Relaxed structures: Ge/Si0.21875Ge0.71875Sn0.0625 on Ge(001)

Each layer is strained to the substrate's lattice, and an alloy is one quasirandom cell.

A superlattice of the two layers (Ge84Si9Sn3), relaxed in r2SCAN:
96
Lattice="7.9903 0 0 0 7.9903 0 0 0 33.922" pbc="T T T"
Ge 4.011 4 0.681
Ge 4.002 7.982 0.69
Ge 7.983 0.109 0.759
Ge 7.975 3.879 0.75
Ge 2.014 0.02 2.127
Ge 5.976 0.018 2.142
Ge 2.014 3.973 2.114
Ge 5.976 3.975 2.143
Ge 1.991 5.989 3.515
Ge 5.999 5.992 3.53
Ge 2.027 2 3.558
Ge 5.963 1.996 3.572
Ge 0.003 1.999 4.944
Ge 0.003 5.992 4.946
Ge 3.992 5.992 4.935
Ge 3.992 1.998 4.997
Ge 0.002 0.001 6.359
Ge 0.002 3.995 6.361
Ge 3.994 4.009 6.375
Ge 3.993 7.976 6.374
Ge 1.995 4.001 7.78
Ge 5.996 4.001 7.778
Ge 1.994 7.987 7.78
Ge 5.996 7.987 7.778
Ge 1.998 1.999 9.187
Ge 5.993 2 9.188
Ge 1.994 5.994 9.194
Ge 5.996 5.993 9.195
Ge 0.002 2.001 10.603
Ge 3.994 2.001 10.602
Ge 0.002 5.994 10.604
Ge 3.994 5.994 10.603
Ge 0.001 0 12.011
Ge 3.995 0.003 12.015
Ge 0.005 4.001 12.017
Ge 3.991 3.997 12.018
Ge 1.995 0 13.427
Ge 5.996 0.001 13.421
Ge 1.996 4.002 13.441
Ge 5.995 4.001 13.421
Ge 1.987 1.994 14.841
Ge 6.004 2.002 14.824
Ge 5.99 5.996 14.836
Ge 2.001 6.004 14.857
Ge 4.004 1.994 16.215
Ge 7.982 1.998 16.264
Ge 4.007 6.004 16.27
Ge 7.98 6.001 16.255
Ge 4.003 3.97 17.637
Ge 4.031 0.034 17.666
Ge 7.985 4.006 17.669
Ge 7.955 7.988 17.685
Ge 2.007 0.017 19.046
Si 5.984 0.023 19.073
Ge 2.015 3.985 19.052
Ge 5.977 3.979 19.076
Ge 2.083 6.001 20.424
Ge 5.905 6.028 20.417
Ge 1.965 1.996 20.48
Ge 6.024 1.97 20.508
Si 0.023 2.009 21.899
Ge 3.971 1.984 21.867
Sn 0 5.984 21.933
Ge 3.991 6.012 21.922
Ge 3.971 0.038 23.348
Si 0.021 3.857 23.332
Ge 3.975 3.964 23.289
Ge 0.025 0.139 23.385
Ge 6.016 3.871 24.639
Si 5.99 0.114 24.664
Ge 1.975 3.939 24.747
Si 1.999 0.051 24.771
Ge 6.011 1.968 26.144
Ge 1.984 6.02 26.114
Sn 6.001 6.005 26.094
Si 1.979 1.967 26.152
Si 0.026 1.979 27.514
Ge 3.967 1.986 27.497
Ge 0.082 6.003 27.62
Ge 3.91 5.997 27.609
Ge 0.026 3.939 28.933
Ge 3.969 3.945 28.941
Ge 3.999 0.046 28.973
Ge 7.987 0.05 28.976
Si 5.985 0.031 30.333
Ge 5.987 3.96 30.322
Ge 2.007 0.048 30.387
Ge 2.003 3.937 30.378
Ge 2.074 5.986 31.7
Ge 5.918 6.019 31.651
Ge 6.02 1.968 31.783
Ge 1.97 1.994 31.864
Ge 4.014 1.992 33.209
Si 7.972 1.99 33.222
Ge 4.008 5.995 33.164
Sn 7.978 5.993 33.198
